Relaxed structures from a DFT study of one Ne atom in amorphous HfSiO4

They can include metastable forms, forms that only their symmetry keeps from distorting, and reference structures, such as a clean host or a free molecule. Many lattices were held, and may come from another functional. Learned potentials proposed many of the starting structures, and made any amorphous part.

A cell of the film with one added Ne (18 Hf, 1 Ne, 72 O and 18 Si atoms), relaxed in r2SCAN+rVV10:
109
Lattice="11.9162 0.0882 -0.0475 0.099 10.9566 -0.0227 -0.0435 -0.0213 11.7069" pbc="T T T"
Hf 5.636 10.261 0.233
O 1.73 7.505 0.369
Hf 0.045 0.484 0.458
O 11.149 2.48 0.461
O 3.629 10.588 0.541
O 5.989 4.704 1.015
O 9.897 4.908 1.001
O 10.189 10.801 0.993
Hf 3.539 7.936 1.086
O 6.1 0.84 1.361
O 8.371 8.432 1.406
O 8.449 2.064 1.484
O 5.505 9.005 1.818
O 1.333 0.476 1.918
O 4.157 6.353 1.966
Si 2.914 10.784 2.003
Hf 10.141 3.344 2.199
Si 7.279 1.248 2.331
Si 5.528 5.557 2.314
O 2.77 9.182 2.532
Si 9.885 10.85 2.619
O 6.701 6.597 2.694
O 8.235 10.845 2.826
Hf 7.106 8.451 2.926
O 10.509 1.315 3.068
O 3.705 0.361 3.234
O 10.519 9.615 3.439
O 6.845 2.083 3.608
O 11.582 3.721 3.559
O 5.285 4.588 3.581
O 8.897 3.719 3.698
Hf 3.81 9.621 4.378
Si 7.857 2.889 4.596
O 5.696 9.071 4.576
Hf 11.631 1.986 4.815
O 8.034 8.358 4.825
O 0.75 8.629 4.8
O 9.79 6.414 4.9
Si 11.303 9.551 4.901
O 1.085 6.036 4.998
Si 5.676 4.834 5.134
O 3.184 7.824 5.062
Hf 11.3 5.186 5.188
O 11.477 0.101 5.338
O 8.707 1.724 5.408
O 1.563 1.906 5.441
O 6.089 6.35 5.407
Ne 5.71 0.657 5.461
O 6.952 3.862 5.496
Si 1.676 7.458 5.475
Si 9.218 7.667 5.726
O 3.121 10.632 5.88
O 10.355 8.786 5.986
O 10.858 3.309 6.067
O 4.412 4.516 6.079
Hf 6.415 8.064 6.217
Si 2.596 1.14 6.429
O 3.888 2.063 6.651
Si 8.726 1.253 6.974
O 11.135 5.596 7.113
O 8.289 7.441 7.094
O 1.53 7.537 7.108
O 7.561 0.204 7.263
Si 4.36 3.448 7.288
O 10.082 0.552 7.524
O 5.878 9.383 7.695
O 8.723 2.652 7.792
O 2.038 0.926 7.941
O 5.819 3.236 7.895
Hf 10.342 4.051 7.983
O 5.745 6.945 8.073
O 3.363 4.002 8.447
O 8.508 4.9 8.469
Si 1.921 7.636 8.635
O 11.74 2.823 8.68
O 0.104 10.109 8.703
Hf 7.519 6.524 8.947
O 2.837 9.021 8.924
Si 10.515 10.716 8.862
Hf 7.256 10.345 9.02
O 3.072 6.553 9.097
Hf 7.239 3.284 9.195
Hf 4.859 8.408 9.21
O 9.332 9.649 9.256
Hf 1.762 10.788 9.419
O 0.686 7.589 9.65
O 7.64 1.294 9.681
Si 3.038 4.988 9.673
O 7.201 8.326 9.894
O 5.374 10.351 9.923
O 10.725 4.708 10.136
O 6.499 5.182 10.087
O 10.44 0.716 10.267
O 1.63 4.583 10.311
Hf 0.284 3.199 10.495
O 5.856 2.885 10.734
O 1.224 1.34 10.758
O 8.782 6.401 10.752
O 8.659 3.459 10.851
O 4.071 4.962 10.907
Si 9.45 4.92 11.145
Si 5.557 4.381 11.188
Si 0.513 8.144 11.183
O 4.654 8.208 11.188
O 0.89 9.769 11.2
Hf 8.779 1.288 11.298
Hf 8.919 8.496 11.29
O 7.785 10.409 11.315
O 10.873 8.158 11.517
